Relaxed structures from a DFT study of interstitial B at the Σ9 (221)[1-10] symmetric tilt grain boundary in CsCl-type NiAl

They can include metastable forms and reference structures, such as a clean host or a free molecule. Learned potentials proposed many of the starting structures, and made any amorphous part.

A periodic cell (Al84BNi84), relaxed in r2SCAN with the first 21 atoms held:
169
Lattice="6.075 6.075 0 -6.075 6.075 0 0 0 27.7289" pbc="T T T"
Al -4.05 4.291 0.31
Al 0 4.291 0.31
Al 4.05 4.291 0.31
Ni 0 2.107 1.282
Ni -4.05 6.519 1.345
Ni 0 6.519 1.345
Ni 4.05 6.519 1.345
Ni -2.025 8.182 1.282
Ni 2.025 8.182 1.282
Ni -2.025 4.365 26.165
Ni 2.025 4.366 26.165
Ni 0 10.44 26.165
Ni -4.05 5.968 26.339
Ni 0 5.968 26.339
Ni 4.05 5.968 26.339
Al -2.025 2.268 27.45
Al 2.025 2.268 27.45
Al 0 8.343 27.45
Al 0 0.327 27.491
Al -2.025 6.402 27.491
Al 2.025 6.402 27.491
Al -2.025 5.567 2.274
Al 2.024 5.567 2.273
Al 0.001 11.641 2.273
Al -2.025 2.725 2.742
Al 2.026 2.724 2.742
Ni -4.053 4.192 2.732
Ni -0.001 4.193 2.733
Ni 4.048 4.192 2.732
Al -0.002 8.799 2.743
Ni 0.002 1.568 3.647
Ni -2.025 7.64 3.65
Ni 2.022 7.644 3.647
Al -4.05 6.24 3.999
Al -0.001 6.24 3.999
Al 4.05 6.245 3.992
Ni -2.026 4.782 4.52
Ni 2.025 4.786 4.52
Ni -0.003 10.861 4.521
Al 0.001 3.497 5.027
Al -2.026 9.57 5.025
Al 2.023 9.572 5.027
Ni -2.026 2.144 5.421
Ni 2.026 2.14 5.427
Ni -0.003 8.216 5.428
Al 0.001 0.779 5.937
Al -2.026 6.847 5.941
Al 2.023 6.854 5.936
Ni -4.053 5.515 6.401
Ni 0.002 5.515 6.402
Ni 4.049 5.521 6.387
Al -2.026 4.156 6.898
Al 2.025 4.157 6.893
Al -0.003 10.232 6.894
Ni 0.003 2.802 7.385
Ni -2.027 8.87 7.381
Ni 2.017 8.877 7.385
Al -4.05 7.539 7.826
Al -0.004 7.539 7.826
Al 4.048 7.547 7.813
Ni -0.001 0.109 8.335
Ni 2.023 6.184 8.335
Ni -2.027 6.174 8.35
Al 4.048 4.829 8.745
Al -4.054 4.822 8.771
Al -0.001 4.823 8.771
Ni -2.027 3.509 9.285
Ni 2.028 3.516 9.277
Ni -0.006 9.591 9.278
Al -0.002 2.091 9.767
Al -2.028 8.152 9.766
Al 2.022 8.166 9.767
Ni -4.06 6.793 10.131
Ni 0.006 6.794 10.132
Ni 4.047 6.801 10.1
Al -2.028 5.555 10.866
Al 2.031 5.564 10.882
Al -0.012 11.639 10.881
Ni 4.048 4.09 11.028
Ni -4.055 4.088 11.076
Ni 0.002 4.088 11.076
Al -2.028 2.756 11.609
Al 2.026 2.763 11.59
Al -0.007 8.839 11.592
Ni 0.019 1.72 12.327
Ni -2.028 7.77 12.312
Ni 2.001 7.794 12.324
Ni 4.047 6.229 12.439
Ni -4.063 6.14 12.453
Ni 0.006 6.142 12.453
Al -2.029 10.018 13.388
Al 0.033 3.8 13.577
Al -2.029 5.705 13.59
Al 1.986 9.873 13.578
Al 2.027 5.769 13.653
Al -0.008 11.84 13.653
Al -4.036 7.799 14.129
Al -0.027 7.799 14.131
Al 4.048 7.91 14.162
Ni 2.276 3.907 15.147
B -2.037 8.618 15.073
Ni -0.26 9.979 15.147
Ni -2.028 4.005 15.16
Ni -4.148 5.556 15.235
Ni 0.094 5.557 15.236
Ni 4.047 5.737 15.185
Al -0.003 0.573 16.149
Al -2.025 6.498 16.102
Al 2.026 6.649 16.15
Al 0.044 3.366 16.618
Ni -3.94 7.951 16.551
Ni -0.103 7.951 16.555
Ni 4.051 8.018 16.615
Al 1.983 9.441 16.617
Al -2.024 9.504 17.028
Ni -2.023 4.488 17.538
Ni 1.987 4.593 17.533
Ni 0.041 10.667 17.531
Al -4.031 5.93 17.878
Al -0.019 5.93 17.878
Al 4.05 5.986 17.904
Ni 0.023 1.324 18.398
Ni -2.025 7.308 18.415
Ni 2.003 7.399 18.4
Al -2.024 2.576 18.927
Al 2.047 2.6 18.888
Al -0.022 8.676 18.89
Ni 0.014 3.934 19.301
Ni 2.015 10.009 19.301
Ni -2.025 10.085 19.387
Al -2.024 5.279 19.836
Al 2.013 5.326 19.836
Al 0.011 11.401 19.834
Ni -4.039 6.645 20.276
Ni -0.01 6.646 20.277
Ni 4.05 6.641 20.326
Al 0.01 1.923 20.784
Al -2.025 7.999 20.781
Al 2.014 7.998 20.785
Ni -2.026 3.255 21.276
Ni 2.029 3.281 21.262
Ni -0.006 9.356 21.263
Al -4.049 4.607 21.708
Al -0.003 4.607 21.708
Al 4.049 4.616 21.744
Ni -2.026 5.964 22.233
Ni 2.014 5.972 22.244
Ni 0.008 12.047 22.243
Al -4.046 7.319 22.654
Al -0.006 7.32 22.655
Al 4.049 7.316 22.675
Ni 0.003 2.555 23.174
Ni -2.026 8.629 23.179
Ni 2.02 8.631 23.175
Al -2.025 3.969 23.648
Al 2.023 3.968 23.649
Al 0.001 10.043 23.649
Ni -4.053 5.328 24.021
Ni 0 5.329 24.021
Ni 4.049 5.325 24.037
Al 0.001 0.508 24.754
Al -2.026 6.58 24.75
Al 2.022 6.583 24.754
Ni -4.052 8.046 24.962
Ni -0.002 8.046 24.963
Ni 4.048 8.048 24.969
Al 0 3.286 25.509
Al -2.025 9.354 25.514
Al 2.024 9.361 25.509

A periodic cell (Al84BNi84), relaxed in r2SCAN with the first 21 atoms held:
169
Lattice="6.075 6.075 0 -6.075 6.075 0 0 0 27.7289" pbc="T T T"
Al -4.05 4.291 0.31
Al 0 4.291 0.31
Al 4.05 4.291 0.31
Ni 0 2.107 1.282
Ni -4.05 6.519 1.345
Ni 0 6.519 1.345
Ni 4.05 6.519 1.345
Ni -2.025 8.182 1.282
Ni 2.025 8.182 1.282
Ni -2.025 4.365 26.165
Ni 2.025 4.366 26.165
Ni 0 10.44 26.165
Ni -4.05 5.968 26.339
Ni 0 5.968 26.339
Ni 4.05 5.968 26.339
Al -2.025 2.268 27.45
Al 2.025 2.268 27.45
Al 0 8.343 27.45
Al 0 0.327 27.491
Al -2.025 6.402 27.491
Al 2.025 6.402 27.491
Al -2.025 5.586 2.274
Al 2.024 5.589 2.274
Al 0.001 11.664 2.273
Al -2.026 2.745 2.733
Al 2.025 2.745 2.731
Ni -4.053 4.21 2.729
Ni -0.001 4.21 2.729
Ni 4.048 4.212 2.726
Al -0.001 8.82 2.732
Ni 0.003 1.6 3.648
Ni -2.026 7.671 3.646
Ni 2.021 7.676 3.648
Al -4.05 6.271 3.99
Al -0.001 6.271 3.99
Al 4.049 6.276 3.983
Ni -2.026 4.818 4.517
Ni 2.024 4.824 4.517
Ni -0.002 10.899 4.516
Al 0 3.536 5.022
Al -2.026 9.61 5.015
Al 2.023 9.611 5.023
Ni -2.026 2.182 5.412
Ni 2.027 2.181 5.414
Ni -0.004 8.257 5.414
Al 0.002 0.824 5.933
Al -2.026 6.892 5.932
Al 2.022 6.899 5.933
Ni -4.051 5.561 6.388
Ni 0 5.562 6.388
Ni 4.05 5.567 6.371
Al -2.026 4.205 6.889
Al 2.024 4.209 6.885
Al -0.001 10.284 6.885
Ni 0.002 2.857 7.378
Ni -2.027 8.926 7.359
Ni 2.019 8.932 7.378
Al -4.05 7.597 7.811
Al -0.004 7.597 7.811
Al 4.048 7.601 7.804
Ni 0.001 0.171 8.331
Ni -2.027 6.235 8.333
Ni 2.021 6.246 8.331
Al 4.048 4.897 8.725
Al -4.053 4.891 8.758
Al -0.001 4.89 8.758
Ni -2.027 3.578 9.275
Ni 2.026 3.584 9.264
Ni -0.004 9.659 9.264
Al -0.003 2.164 9.749
Al -2.027 8.228 9.734
Al 2.022 8.239 9.749
Ni -4.054 6.875 10.121
Ni 0 6.875 10.122
Ni 4.047 6.874 10.102
Al -2.028 5.627 10.853
Al 2.022 5.629 10.859
Al -0.002 11.704 10.859
Ni 4.048 4.168 10.992
Ni -4.044 4.165 11.061
Ni -0.009 4.165 11.061
Al -2.028 2.832 11.604
Al 2.021 2.846 11.588
Al -0.002 8.921 11.588
Ni 0.006 1.777 12.268
Ni -2.029 7.846 12.258
Ni 2.011 7.851 12.268
Ni -4.047 6.247 12.44
Ni -0.01 6.247 12.44
Ni 4.047 6.267 12.426
Al -2.028 10.056 13.348
Al -0.016 3.867 13.539
Al 2.034 9.942 13.539
Al -2.028 5.803 13.594
Al 2.013 5.859 13.614
Al 0.006 11.935 13.614
Al -4.029 7.922 14.145
Al -0.028 7.921 14.145
Al 4.046 7.922 14.156
Ni 1.93 4.034 15.082
Ni 0.09 10.11 15.08
Ni -2.029 4.02 15.15
Ni -4.061 5.695 15.16
Ni 0.005 5.693 15.16
Ni 4.047 5.689 15.167
Al -2.026 9.347 15.795
Al -2.027 6.436 16.148
Al -0.003 0.461 16.178
Al 2.023 6.536 16.179
Al 0.068 3.346 16.627
Ni -3.913 7.936 16.623
Ni -0.138 7.935 16.622
Ni 4.049 8.015 16.601
Al 1.953 9.421 16.627
Ni 2.422 4.293 17.468
Ni -0.398 10.368 17.468
Ni -2.026 4.44 17.571
Al -4.115 5.828 17.86
Al 0.059 5.829 17.861
Al 4.048 6.013 17.937
B -2.029 8.983 17.88
Ni 0.031 1.336 18.386
Ni -2.028 7.076 18.426
Ni 1.989 7.412 18.386
Al -2.027 2.53 18.953
Al 2.055 2.507 18.97
Al -0.035 8.581 18.97
Ni 0.03 3.886 19.316
Ni 1.99 9.961 19.316
Ni 4.049 4.05 19.476
Al 2.015 5.285 19.798
Al 0.005 11.361 19.798
Al -2.028 5.164 19.891
Ni -4.043 6.546 20.283
Ni -0.012 6.546 20.284
Ni 4.048 6.605 20.36
Al 0.018 1.868 20.799
Al -2.028 7.928 20.806
Al 2.001 7.943 20.798
Ni -2.028 3.165 21.326
Ni 2.041 3.242 21.276
Ni -0.023 9.318 21.276
Al -4.058 4.547 21.727
Al 0.002 4.547 21.727
Al 4.047 4.583 21.794
Ni -2.029 5.907 22.253
Ni 2.007 5.93 22.252
Ni 0.011 12.005 22.253
Al -4.045 7.277 22.66
Al -0.01 7.277 22.66
Al 4.047 7.259 22.709
Ni 0 2.512 23.188
Ni -2.027 8.592 23.198
Ni 2.02 8.588 23.188
Al -2.027 3.934 23.666
Al 2.018 3.937 23.66
Al 0.002 10.012 23.66
Ni -4.05 5.296 24.034
Ni -0.006 5.296 24.034
Ni 4.047 5.281 24.068
Al 0.003 0.485 24.757
Al -2.027 6.558 24.753
Al 2.019 6.56 24.756
Ni -4.056 8.029 24.967
Ni 0.001 8.029 24.967
Ni 4.047 8.032 24.984
Al 0 3.263 25.523
Al -2.026 9.322 25.535
Al 2.023 9.338 25.523

A periodic cell (Al84BNi84), relaxed in r2SCAN with the first 21 atoms held:
169
Lattice="6.075 6.075 0 -6.075 6.075 0 0 0 27.7289" pbc="T T T"
Al -4.05 4.291 0.31
Al 0 4.291 0.31
Al 4.05 4.291 0.31
Ni 0 2.107 1.282
Ni -4.05 6.519 1.345
Ni 0 6.519 1.345
Ni 4.05 6.519 1.345
Ni -2.025 8.182 1.282
Ni 2.025 8.182 1.282
Ni -2.025 4.365 26.165
Ni 2.025 4.366 26.165
Ni 0 10.44 26.165
Ni -4.05 5.968 26.339
Ni 0 5.968 26.339
Ni 4.05 5.968 26.339
Al -2.025 2.268 27.45
Al 2.025 2.268 27.45
Al 0 8.343 27.45
Al 0 0.327 27.491
Al -2.025 6.402 27.491
Al 2.025 6.402 27.491
Al -2.025 5.592 2.274
Al 2.024 5.591 2.273
Al 0 11.666 2.273
Al 2.026 2.748 2.729
Al -2.026 2.75 2.727
Ni -4.053 4.214 2.726
Ni -0.001 4.214 2.726
Ni 4.048 4.213 2.727
Al -0.003 8.823 2.729
Ni 0.001 1.606 3.646
Ni -2.026 7.676 3.649
Ni 2.022 7.681 3.646
Al -4.051 6.277 3.987
Al 0 6.277 3.987
Al 4.049 6.28 3.98
Ni -2.026 4.83 4.517
Ni 2.025 4.829 4.515
Ni -0.004 10.904 4.515
Al 0.001 3.545 5.017
Al -2.026 9.615 5.017
Al 2.022 9.62 5.018
Ni -2.026 2.193 5.4
Ni 2.025 2.189 5.412
Ni -0.002 8.264 5.411
Al 0 0.831 5.927
Al -2.026 6.9 5.933
Al 2.023 6.906 5.926
Ni -4.055 5.57 6.388
Ni 0.003 5.57 6.388
Ni 4.049 5.572 6.37
Al -2.027 4.217 6.882
Al 2.026 4.215 6.883
Al -0.004 10.29 6.883
Ni 0.004 2.867 7.366
Ni -2.028 8.931 7.366
Ni 2.016 8.942 7.366
Al -4.051 7.605 7.808
Al -0.004 7.605 7.808
Al 4.048 7.615 7.783
Ni 0 0.179 8.319
Ni -2.027 6.244 8.334
Ni 2.021 6.253 8.319
Al 4.047 4.895 8.735
Al -4.057 4.9 8.758
Al 0.001 4.9 8.758
Ni -2.027 3.597 9.255
Ni 2.025 3.586 9.264
Ni -0.004 9.661 9.263
Al 0.001 2.177 9.742
Al -2.028 8.243 9.742
Al 2.018 8.252 9.743
Ni -4.051 6.889 10.117
Ni -0.006 6.889 10.118
Ni 4.047 6.89 10.056
Al 2.03 5.652 10.837
Al -0.011 11.726 10.836
Al -2.029 5.631 10.853
Ni 4.048 4.177 11.034
Ni -4.064 4.182 11.062
Ni 0.009 4.182 11.062
Al -2.029 2.838 11.544
Al 2.03 2.853 11.592
Al -0.012 8.928 11.592
Ni 0.013 1.815 12.287
Ni -2.029 7.84 12.273
Ni 2.002 7.89 12.287
Ni -0.01 6.25 12.441
Ni -4.048 6.25 12.44
Ni 4.046 6.323 12.362
Al -2.03 9.964 13.457
Al 0.023 3.885 13.562
Al -2.029 5.802 13.6
Al 1.997 5.833 13.568
Al 1.994 9.96 13.562
Al 0.021 11.907 13.568
Al 4.044 8.075 14.077
Al -4.024 7.93 14.157
Al -0.035 7.931 14.156
Ni 4.047 5.897 14.811
Ni -2.029 4.062 15.172
Ni 2.258 4.057 15.199
Ni -4.114 5.669 15.174
Ni 0.057 5.67 15.174
Ni -0.244 10.131 15.201
Al -0.108 0.452 16.156
Al -2.028 6.41 16.161
Al 2.128 6.527 16.156
B 4.045 4.791 16.304
Al 0.057 3.383 16.587
Ni -4.122 7.881 16.582
Ni 0.071 7.881 16.581
Ni 4.049 8.031 16.607
Al 1.964 9.458 16.587
Al -2.025 8.921 16.936
Ni 2.259 4.449 17.565
Ni -2.025 4.451 17.583
Ni -0.233 10.525 17.566
Al -4.127 5.837 17.864
Al 0.073 5.837 17.864
Al 4.048 6.047 18.127
Ni 0.017 1.315 18.388
Ni 2.004 7.39 18.388
Ni -2.027 7.106 18.465
Al 2.062 2.492 18.928
Al -0.041 8.567 18.928
Al -2.027 2.551 18.97
Ni 0.061 3.884 19.293
Ni 1.962 9.959 19.295
Ni -2.026 9.956 19.439
Al -2.027 5.167 19.885
Al 2.038 5.267 19.858
Al -0.016 11.342 19.859
Ni -4.051 6.545 20.287
Ni -0.002 6.544 20.286
Ni 4.048 6.634 20.435
Al 0.018 1.875 20.798
Al -2.027 7.901 20.809
Al 2.003 7.949 20.798
Ni -2.028 3.187 21.348
Ni 2.045 3.214 21.273
Ni -0.025 9.289 21.273
Al -4.065 4.541 21.725
Al 0.01 4.541 21.724
Al 4.048 4.562 21.766
Ni -2.029 5.883 22.255
Ni 2.016 5.931 22.262
Ni 0.003 12.007 22.263
Al -4.043 7.261 22.667
Al -0.011 7.261 22.667
Al 4.048 7.271 22.74
Ni 0.012 2.512 23.195
Ni -2.027 8.579 23.19
Ni 2.009 8.586 23.195
Al -2.026 3.926 23.678
Al 2.026 3.929 23.656
Al -0.005 10.003 23.656
Ni -4.059 5.278 24.038
Ni 0.004 5.279 24.037
Ni 4.047 5.268 24.064
Al 0.002 0.48 24.76
Al -2.027 6.55 24.752
Al 2.02 6.555 24.759
Ni -4.053 8.025 24.969
Ni -0.002 8.025 24.969
Ni 4.048 8.034 25.001
Al 0.004 3.256 25.53
Al -2.026 9.316 25.534
Al 2.02 9.331 25.53

A periodic cell (Al84BNi84), relaxed in r2SCAN with the first 21 atoms held:
169
Lattice="6.075 6.075 0 -6.075 6.075 0 0 0 27.7289" pbc="T T T"
Al -4.05 4.291 0.31
Al 0 4.291 0.31
Al 4.05 4.291 0.31
Ni 0 2.107 1.282
Ni -4.05 6.519 1.345
Ni 0 6.519 1.345
Ni 4.05 6.519 1.345
Ni -2.025 8.182 1.282
Ni 2.025 8.182 1.282
Ni -2.025 4.365 26.165
Ni 2.025 4.366 26.165
Ni 0 10.44 26.165
Ni -4.05 5.968 26.339
Ni 0 5.968 26.339
Ni 4.05 5.968 26.339
Al -2.025 2.268 27.45
Al 2.025 2.268 27.45
Al 0 8.343 27.45
Al 0 0.327 27.491
Al -2.025 6.402 27.491
Al 2.025 6.402 27.491
Al -2.023 5.562 2.272
Al 2.025 5.553 2.277
Al -0.001 11.638 2.271
Al -2.026 2.712 2.743
Ni -4.051 4.191 2.721
Ni -0.003 4.183 2.73
Ni 4.051 4.184 2.728
Al 0.002 8.787 2.743
Al 2.025 2.715 2.75
Ni 2.025 7.622 3.644
Ni -0.002 1.557 3.652
Ni -2.022 7.632 3.651
Al -4.049 6.237 3.995
Al 0.001 6.219 4.009
Al 4.05 6.219 4.007
Ni -2.023 4.768 4.511
Ni 2.024 4.762 4.533
Ni -0.001 10.844 4.51
Al 0.004 3.483 5.025
Al -2.027 9.559 5.021
Al 2.026 9.559 4.999
Ni -2.029 2.123 5.413
Ni 0.005 8.201 5.412
Ni 2.026 2.127 5.454
Al -0.009 0.745 5.935
Al -2.012 6.82 5.933
Al 2.025 6.814 5.919
Ni -4.048 5.489 6.375
Ni 0.014 5.472 6.447
Ni 4.036 5.473 6.442
Al -2.016 4.128 6.886
Al -0.006 10.207 6.886
Al 2.025 4.115 6.963
Ni -2.002 8.845 7.346
Ni 2.027 8.829 7.316
Ni -0.019 2.766 7.354
Al -4.047 7.545 7.813
Al -0.001 7.529 7.806
Al 4.054 7.526 7.807
Ni -0.017 0.059 8.335
Ni -2.001 6.129 8.329
Ni 2.026 6.21 8.316
Al -4.049 4.71 8.686
Al 0.075 4.762 8.812
Al 3.978 4.764 8.809
Ni -1.988 3.5 9.287
Ni -0.033 9.58 9.287
Al 2.024 8.203 9.743
Al 0.007 2.07 9.776
Ni 2.026 3.348 9.821
Al -2.025 8.152 9.762
Ni -4.024 6.629 9.967
Ni -0.009 6.81 10.084
Ni 4.064 6.808 10.086
Al 2.024 5.727 10.828
Al -2.011 5.561 10.9
Al -0.007 11.64 10.896
Ni -4.05 4.123 11.05
Ni -0.04 4.161 11.153
Ni 4.092 4.17 11.151
B -4.113 7.917 11.341
Al -1.999 2.743 11.604
Al -0.046 8.815 11.605
Ni 0.178 1.884 12.349
Ni 2.015 7.905 12.331
Ni -2.265 7.96 12.307
Al 2.021 3.679 12.384
Ni -4.068 6.209 12.411
Ni -0.051 6.32 12.463
Ni 4.077 6.315 12.464
Al 2.02 9.984 13.572
Al -0.21 3.94 13.671
Al -2.054 5.909 13.656
Al 2.016 5.98 13.684
Al -1.834 9.999 13.672
Al 0.005 11.969 13.658
Al -4.069 7.865 14.221
Al 0.06 7.97 14.211
Al 3.992 7.971 14.209
Ni 2.017 4.033 15.001
Ni -2.069 4.09 15.189
Ni -4.059 5.704 15.246
Ni 4.036 5.747 15.248
Ni -0.002 5.752 15.249
Ni 0.026 10.158 15.188
Al -0.006 0.581 16.177
Al -2.036 6.656 16.178
Al 2.019 6.687 16.187
Al -0.01 3.436 16.608
Ni -4.057 8.045 16.615
Ni -0.013 8.043 16.636
Ni 4.052 8.044 16.636
Al -2.028 9.509 16.61
Al 2.019 9.5 16.659
Ni 2.02 4.562 17.459
Ni -2.029 4.57 17.56
Ni -0.005 10.645 17.559
Al -4.056 5.975 17.895
Al -0.006 5.973 17.888
Al 4.043 5.973 17.888
Ni -0.004 1.348 18.416
Ni -2.033 7.424 18.415
Ni 2.02 7.422 18.428
Al -2.031 2.631 18.931
Al 2.02 2.643 18.905
Al -0.004 8.706 18.931
Ni -0.003 3.985 19.305
Ni -2.031 10.059 19.305
Ni 2.021 10.064 19.331
Al -2.028 5.344 19.841
Al 2.021 5.332 19.806
Al -0.006 11.419 19.841
Ni -4.054 6.685 20.286
Ni 0.002 6.67 20.287
Ni 4.04 6.67 20.287
Al -0.006 1.954 20.789
Al -2.027 8.028 20.789
Al 2.021 8.024 20.797
Ni -2.034 3.302 21.285
Ni 2.021 3.304 21.262
Ni 0 9.377 21.285
Al -4.054 4.639 21.718
Al -0.004 4.632 21.709
Al 4.045 4.632 21.709
Ni -2.028 5.988 22.242
Ni 2.02 5.979 22.232
Ni -0.007 12.063 22.241
Al -4.054 7.34 22.657
Al -0.001 7.333 22.661
Al 4.043 7.333 22.661
Ni -0.007 2.571 23.175
Ni -2.025 8.646 23.175
Ni 2.022 8.647 23.18
Al 2.022 3.98 23.647
Al -2.028 3.985 23.655
Al -0.002 10.06 23.655
Ni -4.054 5.348 24.025
Ni -0.001 5.339 24.024
Ni 4.044 5.339 24.024
Al -0.005 0.518 24.754
Al -2.025 6.593 24.754
Al 2.023 6.591 24.752
Ni -4.053 8.053 24.964
Ni -0.001 8.054 24.965
Ni 4.045 8.054 24.965
Al -0.001 3.292 25.509
Al -2.026 9.366 25.509
Al 2.024 9.369 25.51

A periodic cell (Al84BNi84), relaxed in r2SCAN with the first 21 atoms held:
169
Lattice="6.075 6.075 0 -6.075 6.075 0 0 0 27.7289" pbc="T T T"
Al -4.05 4.291 0.31
Al 0 4.291 0.31
Al 4.05 4.291 0.31
Ni 0 2.107 1.282
Ni -4.05 6.519 1.345
Ni 0 6.519 1.345
Ni 4.05 6.519 1.345
Ni -2.025 8.182 1.282
Ni 2.025 8.182 1.282
Ni -2.025 4.365 26.165
Ni 2.025 4.366 26.165
Ni 0 10.44 26.165
Ni -4.05 5.968 26.339
Ni 0 5.968 26.339
Ni 4.05 5.968 26.339
Al -2.025 2.268 27.45
Al 2.025 2.268 27.45
Al 0 8.343 27.45
Al 0 0.327 27.491
Al -2.025 6.402 27.491
Al 2.025 6.402 27.491
Al -2.032 5.576 2.275
Al 2.02 5.566 2.279
Al -0.009 11.64 2.279
Al -2.036 2.721 2.746
Al 2.009 2.725 2.745
Ni -4.059 4.193 2.732
Ni -0.017 4.195 2.732
Ni 4.038 4.188 2.742
Al -0.006 8.797 2.747
Ni -0.026 1.562 3.655
Ni 2.018 7.634 3.657
Ni -2.043 7.657 3.656
Al -4.067 6.246 3.995
Al -0.018 6.246 3.998
Al 4.033 6.23 4.02
Ni -2.049 4.791 4.517
Ni 2.001 4.789 4.533
Ni -0.016 10.856 4.53
Al -0.031 3.498 5.022
Al -2.052 9.58 5.048
Al 2.003 9.565 5.024
Ni -2.048 2.132 5.445
Ni 1.99 2.144 5.426
Ni -0.022 8.217 5.435
Al -0.038 0.763 5.95
Al -2.061 6.863 5.943
Al 1.995 6.842 5.956
Ni -4.082 5.508 6.381
Ni -0.046 5.52 6.391
Ni 4.012 5.511 6.46
Al -2.069 4.157 6.888
Al 1.977 4.159 6.908
Al -0.047 10.225 6.918
Ni -0.067 2.789 7.365
Ni -2.083 8.889 7.415
Ni 1.989 8.861 7.374
Al -4.112 7.536 7.814
Al -0.051 7.549 7.827
Al 3.993 7.534 7.868
Ni -2.086 6.175 8.336
Ni -0.085 0.092 8.364
Ni 1.978 6.182 8.382
Al -4.124 4.804 8.746
Al -0.054 4.82 8.749
Al 3.976 4.838 8.863
Ni -2.095 3.533 9.266
Ni 1.954 3.506 9.274
Ni -0.092 9.597 9.326
Al -0.084 2.096 9.747
Al -2.094 8.151 9.778
Al 1.963 8.193 9.768
Ni -4.143 6.752 10.079
Ni -0.048 6.789 10.106
Ni 3.968 6.862 10.254
Al -2.087 5.598 10.867
Al 1.948 5.554 10.936
Al -0.093 11.622 10.91
Ni -4.127 4.135 11.08
Ni -0.083 4.114 11.05
Ni 3.943 4.001 11.211
Al 1.883 2.606 11.535
Al -2.08 2.896 11.627
Al -0.022 8.796 11.609
Ni -0.175 1.673 12.285
Ni 2.05 7.84 12.279
Ni -4.055 6.226 12.437
Ni -0.056 6.251 12.434
Ni -2.054 7.822 12.391
Ni 3.962 6.004 12.59
B 2.646 4.267 12.778
Al 0.075 3.861 13.508
Al -2.015 5.776 13.632
Al 2.048 9.918 13.583
Al 1.921 6.028 13.739
Al 0.051 11.883 13.67
Al -1.666 9.8 13.792
Al -4.007 7.863 14.149
Al 0.081 7.88 14.216
Al 4.098 7.884 14.158
Ni 2.184 4.008 14.923
Ni -1.971 4.001 15.139
Ni -3.974 5.671 15.226
Ni 0.143 10.098 15.218
Ni 0.058 5.634 15.253
Ni 4.116 5.68 15.291
Al -1.953 6.633 16.145
Al 0.079 0.547 16.166
Al 2.094 6.661 16.205
Ni -1.936 1.938 16.609
Al 0.087 3.386 16.559
Ni -3.973 8.013 16.566
Ni 0.072 7.993 16.64
Al -1.934 9.465 16.667
Al 2.109 9.465 16.664
Ni 2.097 4.528 17.413
Ni -1.931 4.54 17.511
Ni 0.08 10.634 17.567
Al 0.07 5.937 17.887
Al -3.97 5.953 17.874
Al 4.119 5.953 17.891
Ni 0.073 1.327 18.4
Ni -1.958 7.398 18.395
Ni 2.09 7.41 18.428
Al -1.961 2.612 18.911
Al 2.094 2.619 18.876
Al 0.063 8.686 18.929
Ni 0.074 3.951 19.289
Ni -1.962 10.04 19.307
Ni 2.094 10.049 19.32
Al -1.96 5.319 19.817
Al 2.081 5.309 19.788
Al 0.056 11.404 19.84
Ni 0.061 6.647 20.285
Ni -3.99 6.663 20.267
Ni 4.089 6.656 20.282
Al 0.047 1.934 20.777
Al -1.974 8.007 20.777
Al 2.07 8.011 20.792
Ni 2.073 3.284 21.244
Ni -1.988 3.285 21.272
Ni 0.043 9.362 21.288
Al -4.011 4.627 21.71
Al 0.042 4.612 21.698
Al 4.085 4.619 21.706
Ni -1.989 5.971 22.227
Ni 2.054 5.967 22.225
Ni 0.027 12.052 22.237
Al -4.018 7.327 22.647
Al 0.031 7.319 22.658
Al 4.075 7.323 22.656
Ni 0.02 2.559 23.167
Ni -2 8.635 23.168
Ni 2.045 8.639 23.176
Al -2.004 3.975 23.647
Al 2.047 3.969 23.638
Al 0.022 10.053 23.653
Ni -4.025 5.34 24.021
Ni 0.025 5.326 24.018
Ni 4.067 5.332 24.022
Al -2.005 6.585 24.748
Al 2.039 6.584 24.748
Al 0.014 0.512 24.751
Ni -4.037 8.047 24.958
Ni 4.058 8.049 24.962
Ni 0.013 8.05 24.962
Al 0.007 3.286 25.506
Al -2.019 9.362 25.506
Al 2.031 9.365 25.508
